Relaxed structures from a DFT study of an extra C atom in amorphous W2N

They can include metastable forms, forms that only their symmetry keeps from distorting, and reference structures, such as a clean host or a free molecule. Many lattices were held, and may come from another functional. Learned potentials proposed many of the starting structures, and made any amorphous part.

A cell of the glass with one added C atom (1 C, 36 N and 72 W atoms), relaxed in r2SCAN:
109
Lattice="11.146 -0.1408 -0.1651 -0.1446 11.2553 0.0448 -0.1724 0.0462 11.4868" pbc="T T T"
N 0.999 5.772 0.161
W 6.693 1.21 0.343
W 1.249 7.629 0.524
W 7.188 8.391 0.494
W 3.763 4.112 0.64
W 10.239 9.018 0.582
W 4.325 7.724 0.675
W 6.442 5.709 0.984
W 9.562 0.784 1.314
N 3.303 5.975 1.254
W 5.293 10.328 1.326
W 8.423 3.616 1.442
N 3.28 11.08 1.508
W 8.843 6.674 1.732
N 0.523 0.998 1.814
N 0.901 9.32 1.77
W 0.041 2.999 1.932
W 5.768 3.237 1.905
N 7.015 9.716 2.096
W 1.624 5.243 2.174
W 2.832 9.399 2.443
W 4.584 1.093 2.691
N 4.207 7.845 2.786
W 4.453 5.849 2.903
W 6.34 7.925 2.963
W 8.851 9.544 3.027
W 7.212 0.507 3.104
W 10.1 4.94 3.182
W 0.221 7.76 3.183
W 0.221 10.676 3.164
C 9.417 0.43 3.313
N 1.498 3.277 3.29
W 7.142 5.147 3.511
W 8.937 2.5 3.765
N 5.324 4.1 3.806
N 0.828 5.875 3.918
W 3.255 3.514 3.998
W 8.742 7.092 4.306
N 3.186 9.988 4.374
N 0.836 0.924 4.485
N 4.166 1.725 4.524
W 6.239 2.432 4.705
N 5.821 8.95 4.681
W 4.99 10.705 4.804
W 2.581 6.119 4.906
N 10.104 3.839 5.023
W 1.729 8.766 5.071
W 10.159 0.204 5.216
W 0.534 2.768 5.175
W 7.599 9.749 5.31
W 10.96 5.902 5.577
W 10.403 8.814 5.565
W 6.321 7.217 5.72
W 1.999 11.235 5.662
W 8.296 4.484 5.812
W 5.143 4.823 5.795
N 3.023 7.686 6.063
W 8.155 1.474 6.325
W 3.948 2.079 6.545
N 3.897 11.195 6.582
W 2.295 4.321 6.718
W 8.692 7.205 6.875
N 5.338 8.439 7.075
N 9.714 5.379 7.168
N 0.718 3.13 7.313
W 5.848 11.198 7.318
W 6.356 2.956 7.371
W 4.151 6.745 7.452
W 1.539 7.235 7.489
W 0.61 10.199 7.549
W 10.481 1.668 7.711
N 9.995 8.667 7.676
W 8.674 10.22 7.699
W 6.759 5.576 8.122
W 8.79 3.66 8.29
N 2.136 9.299 8.322
W 0.269 5.015 8.379
W 3.192 0.101 8.476
W 4.238 4.194 8.511
N 10.519 11.081 8.534
W 6.472 8.293 8.565
N 8.16 6.959 8.886
N 6.98 10.361 8.878
W 2.07 2.376 8.964
W 7.636 1.143 9.117
N 0.332 7.017 9.209
W 5.011 1.8 9.32
W 3.605 8.608 9.275
W 9.918 7.878 9.565
W 2.238 6.222 9.825
N 0.068 2.323 9.874
N 9.998 4.501 9.871
N 2.04 0.376 10.133
W 5.229 6.2 10.154
W 5.344 10.371 10.159
W 6.641 3.719 10.301
N 3.659 4.907 10.29
W 9.653 10.812 10.313
W 8.474 5.641 10.545
N 5.544 8.25 10.533
W 9.3 2.71 10.752
N 2.549 8.091 10.816
N 8.336 0.708 11.03
N 2.336 2.802 11.102
W 0.67 3.96 11.089
W 0.623 1.039 11.313
N 5.048 2.651 11.321
N 8.796 7.637 11.305
W 3.552 1.154 11.416

A cell of the glass after its guest was taken out (36 N and 72 W atoms), relaxed in r2SCAN:
108
Lattice="11.146 -0.1408 -0.1651 -0.1446 11.2553 0.0448 -0.1724 0.0462 11.4868" pbc="T T T"
W 3.715 1.128 -0.046
N 1.006 5.729 0.153
W 6.711 1.216 0.367
W 1.316 7.566 0.529
W 7.219 8.38 0.464
W 10.287 8.985 0.586
W 3.79 4.123 0.673
W 4.356 7.727 0.681
W 6.444 5.726 0.989
N 3.301 5.983 1.271
W 5.35 10.342 1.321
W 8.432 3.696 1.392
W 9.518 0.712 1.461
N 3.315 11.062 1.503
W 8.85 6.67 1.726
N 0.969 9.286 1.715
N 0.5 0.952 1.86
W -0.005 2.945 1.973
W 5.818 3.215 1.951
N 7.065 9.72 2.069
W 1.622 5.215 2.187
W 2.878 9.388 2.437
W 4.602 1.089 2.695
N 4.234 7.852 2.785
W 4.464 5.857 2.918
W 8.912 9.483 2.941
W 6.357 7.942 2.953
W 7.323 0.538 3.172
W 10.098 4.943 3.198
W 0.263 7.739 3.183
W 0.298 10.609 3.162
N 1.479 3.246 3.313
W 7.136 5.171 3.519
W 8.822 2.624 3.7
N 5.321 4.091 3.826
N 0.827 5.85 3.945
W 3.244 3.529 4.005
W 8.758 7.121 4.298
N 0.77 0.908 4.449
N 3.179 9.99 4.375
N 4.091 1.704 4.522
N 5.853 8.985 4.671
W 6.15 2.391 4.769
W 4.985 10.724 4.812
W 2.58 6.099 4.914
W 10.049 0.21 4.978
W 0.456 2.764 5.14
N 10.064 3.854 5.059
W 1.732 8.768 5.074
W 7.648 9.847 5.217
W 10.395 8.868 5.536
W 2.119 0.012 5.59
W 10.956 5.922 5.597
W 6.311 7.221 5.694
W 8.267 4.534 5.835
W 5.153 4.821 5.816
N 3.02 7.693 6.069
W 8.223 1.544 6.274
W 3.905 2.084 6.56
N 3.886 11.192 6.6
W 2.272 4.34 6.761
W 8.675 7.247 6.869
N 5.323 8.398 7.036
W 6.015 0.053 7.218
N 9.677 5.42 7.175
N 0.71 3.119 7.306
W 6.362 2.958 7.401
W 1.496 7.299 7.449
W 4.128 6.745 7.456
W 0.604 10.232 7.532
W 10.491 1.653 7.731
N 9.974 8.707 7.656
W 8.665 10.275 7.66
W 6.759 5.585 8.132
W 8.77 3.66 8.323
N 2.111 9.322 8.338
W 0.215 4.991 8.386
W 3.204 0.108 8.485
W 4.242 4.192 8.524
W 6.456 8.329 8.52
N 10.497 11.076 8.546
N 6.957 10.39 8.816
N 8.142 6.991 8.886
W 2.074 2.376 8.984
W 7.657 1.152 9.157
N 0.322 7 9.2
W 3.586 8.612 9.274
W 5.004 1.809 9.35
W 9.923 7.87 9.533
W 2.207 6.112 9.696
N 0.073 2.302 9.887
N 10 4.465 9.884
W 5.253 6.206 10.149
W 5.339 10.374 10.128
N 2.035 0.383 10.16
W 6.637 3.712 10.342
N 3.692 4.936 10.33
W 9.631 10.791 10.337
W 8.495 5.633 10.53
N 5.561 8.252 10.513
W 9.322 2.628 10.76
N 2.593 7.975 10.784
N 8.338 0.642 11.131
N 2.34 2.81 11.141
W 0.662 3.921 11.123
W 0.602 0.996 11.346
N 8.845 7.601 11.3
N 5.053 2.663 11.356

A cell of the glass with one added C atom (1 C, 36 N and 72 W atoms), relaxed in r2SCAN:
109
Lattice="11.2979 0.0015 0.185 0.0006 11.2636 0.0506 0.1836 0.0491 11.0177" pbc="T T T"
W 2.864 0.722 0.115
N 3.504 10.023 0.228
N 7.146 7.795 0.554
N 7.205 3.209 0.716
W 10.674 4.349 0.682
W 6.91 9.824 0.707
N 2.002 8.044 0.788
N 7.452 0.566 1.036
W 11.131 1.303 1.034
W 3.487 5.345 0.974
N 1.333 5.194 1.118
W 8.55 6.444 1.133
N 8.923 9.662 1.125
W 0.285 7.017 1.168
W 5.582 1.167 1.303
W 1.48 9.945 1.29
W 1.712 3.151 1.433
W 6.018 4.712 1.494
W 5.628 7.512 1.815
W 4.4 10.065 2.078
N 11 10.72 2.137
W 8.396 3.999 2.287
W 8.943 11.258 2.299
N 9.419 2.049 2.39
W 2.927 7.765 2.624
N 0.798 1.714 2.731
W 10.159 8.886 2.737
W 2.788 0.892 2.801
W 3.979 3.221 2.875
N 5.786 1.95 3.03
N 8.6 7.609 3.033
W 1.728 5.348 3.246
W 10.127 5.985 3.277
W 10.702 3.346 3.414
W 4.555 5.738 3.617
W 7.36 9.298 3.643
W 7.219 6.224 3.698
W 0.366 10.984 3.824
N 7.732 0.076 3.876
W 5.528 0.137 4.042
W 8.566 1.98 4.292
W 6.292 3.459 4.275
W 0.761 8.02 4.29
W 2.909 9.83 4.448
W 1.535 2.724 4.509
W 5.077 8.304 4.574
N 2.058 0.665 4.766
W 9.308 7.688 5.139
W 8.627 4.581 5.239
W 9.335 10.731 5.184
W 0.233 5.299 5.347
N 6.292 9.844 5.303
W 3.431 4.226 5.44
N 1.003 9.745 5.412
W 2.955 6.899 5.46
W 3.797 1.529 5.624
N 7.696 6.562 5.951
W 10.451 2.654 6.12
W 5.759 5.804 6.127
N 8.7 1.361 6.193
N 6.872 3.85 6.254
W 0.735 0.459 6.449
C 10.909 7.352 6.353
W 4.657 10.407 6.49
W 7.17 8.482 6.617
W 2.14 9.257 7.056
N 8.683 9.948 7.055
N 9.414 4.187 7.165
N 5.06 1.139 7.261
W 5.226 3.291 7.279
W 1.631 3.402 7.412
N 2.782 7.325 7.483
W 9.195 6.253 7.562
W 0.849 6.525 7.643
W 9.671 0.364 7.703
W 4.775 7.81 7.69
W 8.151 2.702 7.771
N 5.91 9.596 7.906
W 3.428 5.374 7.968
W 10.113 8.661 7.951
N 1.243 1.355 8.11
W 3.187 0.769 8.215
N 7.603 5.74 8.65
W 10.504 3.978 8.857
N 2.411 10.024 8.905
W 7.665 10.06 8.899
N 6.621 3.436 8.977
N 8.017 1.164 9.128
W 5.887 1.457 9.182
W 5.725 5.423 9.18
W 4.507 10.074 9.312
N 9.938 10.377 9.329
W 0.645 10.898 9.411
N 5.65 7.379 9.586
W 7.782 7.627 9.609
W 1.155 2.349 9.831
W 3.652 3.285 9.84
W 1.395 8.27 9.859
W 1.605 5.176 9.973
N 3.129 6.461 10.049
W 10.441 6.516 9.981
N 6.183 10.829 10.165
W 8.149 4.58 10.273
N 10.484 2.651 10.606
W 10.203 9.007 10.731
N 4.79 1.925 10.822
W 8.597 1.951 10.82
N 5.017 4.581 10.819
W 4.067 8.03 10.834

A cell of the glass after its guest was taken out (36 N and 72 W atoms), relaxed in r2SCAN:
108
Lattice="11.2979 0.0015 0.185 0.0006 11.2636 0.0506 0.1836 0.0491 11.0177" pbc="T T T"
W 2.875 0.727 0.116
N 3.507 10.028 0.229
N 7.146 7.801 0.59
N 7.187 3.216 0.73
W 10.677 4.326 0.656
W 6.898 9.837 0.711
N 1.993 8.057 0.784
N 7.447 0.571 1.041
W 11.12 1.309 1.03
W 3.467 5.366 0.977
N 1.309 5.179 1.101
W 8.576 6.453 1.136
N 8.917 9.665 1.108
W 0.287 7.01 1.162
W 5.585 1.197 1.32
W 1.482 9.955 1.284
W 1.707 3.143 1.43
W 5.996 4.715 1.494
W 5.616 7.508 1.83
W 4.395 10.064 2.095
N 10.994 10.72 2.117
W 8.396 4.021 2.286
W 8.941 11.247 2.295
N 9.415 2.055 2.381
W 2.902 7.787 2.64
N 0.804 1.707 2.725
W 10.156 8.868 2.697
W 2.809 0.887 2.801
W 3.986 3.234 2.875
N 8.612 7.599 3.041
N 5.794 1.953 3.056
W 1.738 5.338 3.23
W 10.154 5.987 3.332
W 10.697 3.346 3.416
W 4.543 5.749 3.641
W 7.227 6.236 3.72
W 7.419 9.287 3.692
W 0.351 11.006 3.807
N 7.759 0.075 3.889
W 5.551 0.126 4.049
W 0.717 8.068 4.233
W 8.56 1.994 4.288
W 6.297 3.474 4.285
W 1.539 2.697 4.506
W 2.923 9.842 4.508
W 5.076 8.294 4.593
N 2.068 0.65 4.766
W 8.638 4.579 5.248
W 9.372 7.639 5.191
W 9.349 10.719 5.192
N 6.311 9.831 5.314
W 3.413 4.241 5.439
W 0.29 5.212 5.352
N 0.973 9.745 5.389
W 2.88 6.923 5.45
W 3.812 1.529 5.618
N 7.69 6.545 5.969
W 10.448 2.614 6.112
N 8.68 1.343 6.189
W 5.737 5.811 6.152
N 6.869 3.842 6.261
W 0.734 0.451 6.442
W 4.693 10.41 6.491
W 7.179 8.466 6.625
W 2.059 9.24 7.076
N 8.723 9.919 7.056
N 9.424 4.194 7.154
N 5.089 1.15 7.254
W 5.206 3.307 7.28
W 1.629 3.373 7.412
W 9.217 6.261 7.537
W 0.78 6.608 7.53
N 2.761 7.332 7.474
W 9.648 0.352 7.715
W 4.749 7.81 7.698
W 8.152 2.719 7.761
N 5.919 9.573 7.915
W 3.38 5.4 7.96
W 10.194 8.671 7.973
N 1.268 1.338 8.109
W 3.214 0.782 8.201
N 7.613 5.746 8.657
W 10.532 3.971 8.819
N 2.414 10.019 8.898
W 7.679 10.021 8.902
N 6.619 3.444 8.977
N 8.032 1.185 9.116
W 5.892 1.465 9.191
W 5.724 5.432 9.158
W 4.51 10.078 9.309
N 9.924 10.395 9.354
W 0.633 10.889 9.388
N 5.643 7.373 9.596
W 7.782 7.611 9.641
W 1.163 2.333 9.833
W 3.66 3.292 9.833
W 1.588 5.176 9.943
W 1.394 8.271 9.857
N 3.1 6.484 10.04
W 10.454 6.492 9.963
N 6.2 10.831 10.15
W 8.145 4.586 10.279
N 10.482 2.643 10.577
W 10.185 8.986 10.716
N 4.793 1.928 10.823
W 8.586 1.965 10.826
N 4.996 4.605 10.806
W 4.063 8.036 10.845

A cell of the glass after its guest was taken out (36 N and 72 W atoms), relaxed in r2SCAN:
108
Lattice="11.2979 0.0015 0.185 0.0006 11.2636 0.0506 0.1836 0.0491 11.0177" pbc="T T T"
W 2.849 0.718 0.097
N 3.496 10.027 0.187
N 7.153 7.831 0.61
W 10.663 4.316 0.68
N 1.991 8.052 0.744
W 6.893 9.844 0.714
N 7.184 3.205 0.766
N 7.449 0.569 1.016
W 11.11 1.307 1.008
W 3.466 5.392 0.965
N 1.317 5.18 1.097
W 0.284 7.009 1.116
N 8.914 9.679 1.093
W 8.544 6.449 1.156
W 1.429 9.947 1.214
W 5.58 1.206 1.298
W 1.696 3.141 1.427
W 5.995 4.718 1.501
W 5.607 7.522 1.841
W 4.347 10.076 2.068
N 10.935 10.751 2.102
W 8.384 3.964 2.346
W 8.886 11.253 2.314
N 9.391 2.02 2.469
W 2.908 7.799 2.613
N 0.811 1.71 2.716
W 10.173 8.867 2.661
W 2.85 0.874 2.79
W 4 3.24 2.86
N 5.779 1.958 3.045
N 8.645 7.583 3.063
W 1.765 5.329 3.214
W 10.194 5.944 3.279
W 10.678 3.302 3.464
W 4.54 5.757 3.626
W 7.22 6.243 3.71
W 0.498 11.033 3.672
W 7.56 9.33 3.808
N 7.678 0.101 3.884
W 5.55 0.103 4.017
W 0.74 7.978 4.173
W 6.314 3.471 4.284
W 8.489 1.87 4.385
W 1.567 2.705 4.481
W 5.09 8.311 4.546
W 2.838 9.821 4.54
N 2.127 0.655 4.759
W 9.427 7.457 5.197
W 8.633 4.608 5.26
W 0.313 5.188 5.345
N 6.303 9.813 5.323
W 3.428 4.24 5.424
W 2.897 6.927 5.436
N 0.785 9.754 5.411
W 9.999 9.942 5.469
W 3.838 1.546 5.613
N 7.683 6.53 6.033
W 10.442 2.665 6.129
W 5.728 5.837 6.151
N 8.602 1.493 6.333
N 6.858 3.876 6.267
W 0.785 0.516 6.384
W 4.687 10.423 6.461
W 7.237 8.479 6.647
N 8.665 9.986 7.036
W 1.968 9.183 7.077
N 5.095 1.17 7.238
N 9.425 4.221 7.171
W 5.202 3.324 7.29
W 1.582 3.423 7.393
W 0.755 6.573 7.527
N 2.738 7.309 7.454
W 9.678 0.381 7.632
W 9.189 6.241 7.605
W 4.729 7.833 7.667
W 8.126 2.805 7.832
W 10.139 8.706 7.943
N 5.915 9.569 7.885
W 3.391 5.393 7.952
N 1.237 1.362 8.093
W 3.21 0.837 8.202
N 7.574 5.771 8.716
N 2.419 10.044 8.839
W 10.516 3.985 8.865
W 7.655 10.091 8.89
N 6.58 3.482 9.005
N 8.035 1.19 9.099
W 5.899 1.472 9.19
W 5.678 5.47 9.229
W 4.508 10.111 9.273
N 9.953 10.439 9.285
W 0.68 10.904 9.403
N 5.65 7.427 9.557
W 7.796 7.651 9.647
W 1.149 2.351 9.818
W 3.645 3.289 9.825
W 1.405 8.254 9.778
W 1.574 5.184 9.941
N 3.125 6.465 10.014
W 10.43 6.538 10.002
N 6.182 10.839 10.161
W 8.123 4.625 10.332
N 10.47 2.63 10.58
W 10.214 9.074 10.703
N 4.77 1.92 10.81
W 8.563 1.985 10.825
N 4.974 4.55 10.836
W 4.066 8.05 10.807

A cell of the glass after its guest was taken out (36 N and 72 W atoms), relaxed in r2SCAN:
108
Lattice="11.2979 0.0015 0.185 0.0006 11.2636 0.0506 0.1836 0.0491 11.0177" pbc="T T T"
W 2.904 0.727 0.1
N 3.504 10.023 0.137
N 7.393 0.579 0.526
N 7.159 7.808 0.569
W 6.804 9.802 0.567
N 7.235 3.171 0.724
N 2 8.025 0.689
W 10.669 4.353 0.753
W 3.457 5.382 0.928
W 11.033 1.238 1.081
N 1.321 5.175 1.1
W 8.527 6.414 1.202
W 0.276 7.05 1.178
W 1.56 9.908 1.24
W 5.651 1.23 1.379
W 1.682 3.1 1.426
W 5.986 4.663 1.481
N 8.516 9.763 1.731
W 5.62 7.433 1.778
W 4.377 10.02 2.016
N 11.042 10.655 2.037
W 8.13 0.397 2.346
W 8.353 3.904 2.386
N 9.368 1.961 2.499
W 2.944 7.77 2.581
W 10.211 8.864 2.647
N 0.802 1.671 2.725
W 2.877 0.869 2.778
W 3.949 3.275 2.862
N 5.684 2.029 3.115
W 1.762 5.325 3.194
N 8.721 7.497 3.172
W 10.188 5.894 3.337
W 10.651 3.247 3.482
W 4.547 5.754 3.604
W 0.583 10.981 3.611
W 7.215 6.239 3.677
W 7.644 9.295 3.678
W 5.607 0.099 3.894
W 0.766 7.965 4.184
W 6.292 3.483 4.34
N 8.802 11.03 4.309
W 8.533 1.843 4.506
W 1.549 2.691 4.495
W 5.184 8.34 4.492
W 2.895 9.815 4.495
N 2.139 0.678 4.773
W 9.502 7.476 5.245
N 6.443 9.917 5.215
W 8.635 4.62 5.273
W 3.39 4.257 5.422
W 0.324 5.174 5.366
W 2.926 6.924 5.411
N 0.888 9.758 5.378
W 10.072 10.036 5.452
W 3.85 1.546 5.584
W 5.747 5.835 6.13
N 7.721 6.557 6.059
W 10.479 2.709 6.216
N 6.843 3.948 6.302
W 0.773 0.542 6.401
W 4.74 10.434 6.367
N 8.566 1.545 6.462
W 7.251 8.516 6.573
N 8.728 9.985 7.043
W 1.97 9.19 7.073
N 5.09 1.187 7.209
N 9.455 4.263 7.19
W 5.138 3.355 7.283
W 1.585 3.408 7.406
N 2.76 7.306 7.421
W 0.76 6.646 7.535
W 9.19 6.269 7.618
W 4.739 7.852 7.584
W 9.637 0.392 7.72
W 8.067 2.952 7.82
N 5.918 9.578 7.798
W 3.386 5.396 7.965
W 3.195 0.804 8.149
N 1.238 1.364 8.12
W 10.185 8.738 8.051
N 7.537 5.735 8.723
W 7.655 10.017 8.839
N 2.32 10.064 8.831
W 10.542 4.039 8.899
N 7.957 1.252 8.964
N 6.486 3.457 8.968
W 5.824 1.429 9.128
W 4.445 10.055 9.181
W 5.623 5.484 9.319
N 9.805 10.426 9.399
W 0.532 10.916 9.397
N 5.65 7.457 9.459
W 7.805 7.639 9.625
W 3.625 3.244 9.806
W 1.277 8.369 9.807
W 1.14 2.322 9.863
W 1.551 5.189 9.953
N 3.206 6.387 9.991
W 10.418 6.61 10.049
N 6.121 10.789 9.979
W 8.133 4.685 10.348
W 8.652 2.075 10.632
N 4.816 1.806 10.74
N 10.518 2.693 10.667
W 4.071 8.024 10.77
N 4.941 4.412 10.852
W 9.95 9.066 10.877

A cell of the glass after its guest was taken out (36 N and 72 W atoms), relaxed in r2SCAN:
108
Lattice="11.2979 0.0015 0.185 0.0006 11.2636 0.0506 0.1836 0.0491 11.0177" pbc="T T T"
W 3.137 0.797 0.176
N 3.513 10.055 0.192
N 7.223 0.631 0.648
W 10.638 4.368 0.64
N 7.133 7.862 0.581
W 6.766 9.872 0.613
N 2.011 8.016 0.689
N 7.2 3.172 0.767
W 3.429 5.371 0.943
N 1.279 5.162 1.094
W 10.842 1.13 1.227
W 8.571 6.503 1.155
W 0.289 7.039 1.171
W 1.649 3.092 1.425
W 1.735 9.871 1.368
W 5.897 4.569 1.546
W 5.611 1.646 1.579
N 8.597 9.79 1.647
W 5.598 7.407 1.775
N 11.183 10.557 1.944
W 4.526 9.951 2.044
W 8.392 0.443 2.189
W 8.363 4.067 2.325
N 9.364 2.159 2.531
W 2.929 7.732 2.614
W 10.201 8.848 2.635
N 0.767 1.684 2.672
W 3.025 0.904 2.762
W 3.827 3.328 2.942
N 8.644 7.555 3.115
W 1.679 5.322 3.241
N 6.793 1.525 3.273
W 10.194 5.963 3.321
W 10.676 3.362 3.483
W 7.202 6.217 3.639
W 7.553 9.338 3.587
W 0.534 11.053 3.604
W 4.51 5.763 3.656
W 5.471 0.149 3.946
W 0.745 7.966 4.194
N 8.747 11.022 4.221
W 6.183 3.298 4.278
W 8.449 1.909 4.441
W 1.475 2.614 4.533
W 5.139 8.354 4.513
W 2.825 9.806 4.483
N 2.147 0.63 4.719
W 8.503 4.579 5.191
W 9.415 7.516 5.213
N 6.38 9.984 5.179
W 2.85 6.922 5.442
N 0.829 9.772 5.391
W 10.015 10.045 5.405
W 3.313 4.274 5.473
W 0.206 5.172 5.525
W 3.799 1.604 5.573
N 7.675 6.612 6.025
W 5.738 5.872 6.099
W 10.527 2.638 6.159
N 8.66 1.553 6.35
N 6.831 3.962 6.259
W 0.764 0.48 6.418
W 4.669 10.444 6.425
W 7.192 8.582 6.49
N 9.678 4.33 6.961
N 8.7 10 7.016
W 1.996 9.217 7.077
N 5.055 1.203 7.202
W 5.208 3.362 7.247
W 1.645 3.295 7.501
N 2.731 7.307 7.464
W 9.156 6.21 7.568
W 0.78 6.607 7.633
W 4.706 7.859 7.585
W 9.581 0.423 7.726
W 8.181 2.936 7.812
N 5.892 9.58 7.799
W 3.418 5.374 7.97
W 10.141 8.686 8.018
W 3.208 0.79 8.184
N 1.259 1.316 8.151
N 7.507 5.816 8.691
W 7.663 9.974 8.83
N 7.969 1.243 8.946
W 10.49 3.954 8.887
N 2.341 10.065 8.861
N 6.579 3.509 8.97
W 5.885 1.478 9.081
W 0.439 10.877 9.223
W 5.619 5.469 9.319
W 4.46 10.028 9.251
N 9.758 10.373 9.403
N 5.63 7.455 9.456
W 7.755 7.622 9.664
W 3.623 3.257 9.787
W 1.236 8.429 9.845
W 1.564 5.14 9.937
W 1.116 2.2 9.966
N 3.176 6.359 10.014
W 10.401 6.565 10.015
N 6.159 10.809 9.969
W 8.092 4.629 10.306
W 8.609 2.061 10.654
N 10.491 2.603 10.708
N 4.975 1.878 10.757
W 4.062 7.969 10.782
N 4.931 4.422 10.859
W 10.011 8.997 10.874

A cell of the glass with one added C atom (1 C, 36 N and 72 W atoms), relaxed in r2SCAN:
109
Lattice="11.2979 0.0015 0.185 0.0006 11.2636 0.0506 0.1836 0.0491 11.0177" pbc="T T T"
W 2.966 0.735 0.168
N 3.537 10.035 0.233
N 7.123 7.824 0.528
W 10.633 4.249 0.652
N 1.975 8.039 0.748
W 6.91 9.874 0.732
N 7.136 3.134 0.811
W 11.303 1.181 0.863
N 7.535 0.532 1.034
W 3.446 5.383 0.961
N 1.291 5.158 1.105
W 8.527 6.449 1.087
W 0.242 6.985 1.109
N 8.933 9.669 1.137
W 1.562 9.932 1.339
W 5.723 1.384 1.363
W 1.658 3.119 1.443
W 5.956 4.64 1.554
W 5.629 7.492 1.787
W 4.473 9.999 2.084
N 11.029 10.699 2.064
W 8.373 3.971 2.345
W 9.05 11.252 2.364
N 9.277 2.057 2.572
W 2.905 7.736 2.609
N 0.779 1.705 2.705
W 10.169 8.843 2.663
W 2.968 0.933 2.771
W 3.897 3.302 2.893
N 8.611 7.569 2.989
N 6.439 1.753 3.212
W 1.683 5.322 3.239
W 10.127 5.949 3.232
W 10.62 3.254 3.527
W 4.513 5.773 3.642
W 7.313 9.249 3.626
W 7.185 6.248 3.656
W 0.496 11.095 3.695
W 5.537 0.181 4.016
N 8.151 11.08 4.198
W 0.727 8.021 4.255
W 8.246 1.853 4.357
W 6.178 3.446 4.356
W 2.876 9.826 4.41
W 1.517 2.675 4.514
W 5.052 8.299 4.583
N 2.176 0.668 4.708
W 9.313 7.589 5.133
W 9.675 10.24 5.147
W 8.507 4.617 5.228
W 0.215 5.309 5.334
N 6.254 9.876 5.252
N 0.963 9.777 5.4
W 3.36 4.279 5.462
W 2.889 6.935 5.46
W 3.845 1.577 5.586
N 7.667 6.57 5.987
W 10.403 2.727 6.104
W 5.725 5.835 6.148
N 8.578 1.58 6.335
N 6.823 3.915 6.311
W 0.692 0.454 6.378
C 10.903 7.284 6.374
W 4.632 10.428 6.492
W 7.16 8.529 6.584
W 2.147 9.279 7.027
N 8.592 10.024 6.974
N 9.402 4.255 7.144
N 5.056 1.175 7.26
W 5.204 3.324 7.323
W 1.648 3.399 7.392
W 9.67 0.381 7.534
N 2.756 7.356 7.498
W 9.138 6.268 7.614
W 0.824 6.525 7.668
W 4.753 7.848 7.679
W 10.028 8.695 7.841
W 8.116 2.821 7.863
N 5.908 9.622 7.869
W 3.416 5.41 7.984
N 1.222 1.307 8.069
W 3.192 0.764 8.191
N 7.553 5.762 8.742
W 10.483 3.961 8.856
N 2.423 10.035 8.886
W 7.671 10.127 8.86
N 6.571 3.495 9.034
N 8.058 1.224 9.148
W 5.911 1.465 9.205
N 9.921 10.409 9.205
W 5.664 5.488 9.291
W 4.524 10.088 9.312
W 0.613 10.846 9.386
N 5.644 7.47 9.538
W 7.794 7.682 9.581
W 1.216 2.366 9.746
W 3.668 3.281 9.832
W 1.374 8.329 9.827
W 1.579 5.154 9.98
N 3.138 6.425 10.04
W 10.425 6.526 9.976
N 6.219 10.824 10.158
W 8.099 4.574 10.352
N 10.532 2.519 10.543
W 10.116 9.061 10.665
N 4.841 1.952 10.838
W 4.049 8.012 10.818
W 8.627 1.971 10.883
N 4.963 4.519 10.869

A cell of the glass after its guest was taken out (36 N and 72 W atoms), relaxed in r2SCAN:
108
Lattice="11.2979 0.0015 0.185 0.0006 11.2636 0.0506 0.1836 0.0491 11.0177" pbc="T T T"
W 2.958 0.748 0.161
N 3.513 10.046 0.206
N 7.104 7.837 0.564
W 0.014 1.194 0.664
W 10.62 4.26 0.658
N 1.963 8.044 0.718
N 7.125 3.141 0.836
W 6.905 9.895 0.764
N 7.553 0.542 0.988
W 3.439 5.412 0.964
N 1.275 5.169 1.101
W 8.516 6.449 1.11
W 0.248 6.996 1.082
N 8.918 9.66 1.131
W 5.735 1.397 1.346
W 1.515 9.943 1.269
W 1.652 3.134 1.434
W 5.938 4.647 1.567
W 5.601 7.504 1.814
N 10.965 10.722 2.048
W 4.416 10.007 2.089
W 8.362 3.968 2.366
W 9.004 11.252 2.359
N 9.259 2.051 2.569
W 2.881 7.78 2.624
W 10.165 8.823 2.631
N 0.797 1.701 2.681
W 2.98 0.925 2.772
W 3.892 3.305 2.881
N 8.628 7.546 2.992
N 6.489 1.689 3.211
W 1.716 5.332 3.219
W 10.158 5.93 3.275
W 10.616 3.218 3.541
W 0.542 11.091 3.622
W 4.507 5.78 3.658
W 7.188 6.259 3.687
W 7.448 9.261 3.716
W 5.545 0.154 3.99
W 0.704 7.988 4.175
W 6.185 3.4 4.346
N 8.41 11.029 4.295
W 8.271 1.817 4.391
W 1.542 2.675 4.496
W 2.822 9.841 4.529
W 5.072 8.314 4.576
N 2.187 0.674 4.727
W 9.391 7.44 5.19
W 8.5 4.598 5.252
W 0.259 5.21 5.337
N 6.292 9.905 5.258
W 9.903 10.002 5.304
W 2.845 6.961 5.449
N 0.782 9.801 5.353
W 3.353 4.281 5.456
W 3.886 1.563 5.557
N 7.646 6.56 6.035
W 10.405 2.695 6.12
W 5.697 5.855 6.165
N 6.816 3.913 6.297
W 0.718 0.495 6.354
N 8.56 1.541 6.37
W 4.671 10.434 6.473
W 7.19 8.532 6.603
N 8.645 9.999 6.981
W 1.944 9.212 7.052
N 5.094 1.185 7.239
N 9.393 4.241 7.155
W 5.199 3.333 7.306
W 1.54 3.451 7.367
W 0.716 6.587 7.535
N 2.704 7.341 7.479
W 9.664 0.374 7.578
W 9.146 6.238 7.599
W 4.702 7.872 7.662
W 8.107 2.82 7.863
W 10.111 8.708 7.88
N 5.917 9.599 7.87
N 1.273 1.346 8.042
W 3.365 5.431 7.971
W 3.244 0.827 8.186
N 7.544 5.784 8.761
N 2.415 10.065 8.816
W 10.475 3.958 8.869
W 7.663 10.106 8.876
N 6.563 3.508 9.033
N 8.077 1.218 9.14
W 5.924 1.476 9.217
N 9.921 10.412 9.23
W 5.642 5.512 9.267
W 4.525 10.122 9.29
W 0.614 10.879 9.338
N 5.63 7.477 9.527
W 7.795 7.68 9.629
W 1.231 2.375 9.739
W 3.673 3.294 9.829
W 1.364 8.343 9.764
W 1.554 5.181 9.954
N 3.128 6.434 10.02
W 10.421 6.521 9.979
N 6.215 10.822 10.169
W 8.079 4.588 10.368
N 10.541 2.536 10.543
W 10.131 9.059 10.676
N 4.842 1.979 10.844
W 4.032 8.041 10.8
W 8.63 2.003 10.867
N 4.958 4.552 10.862
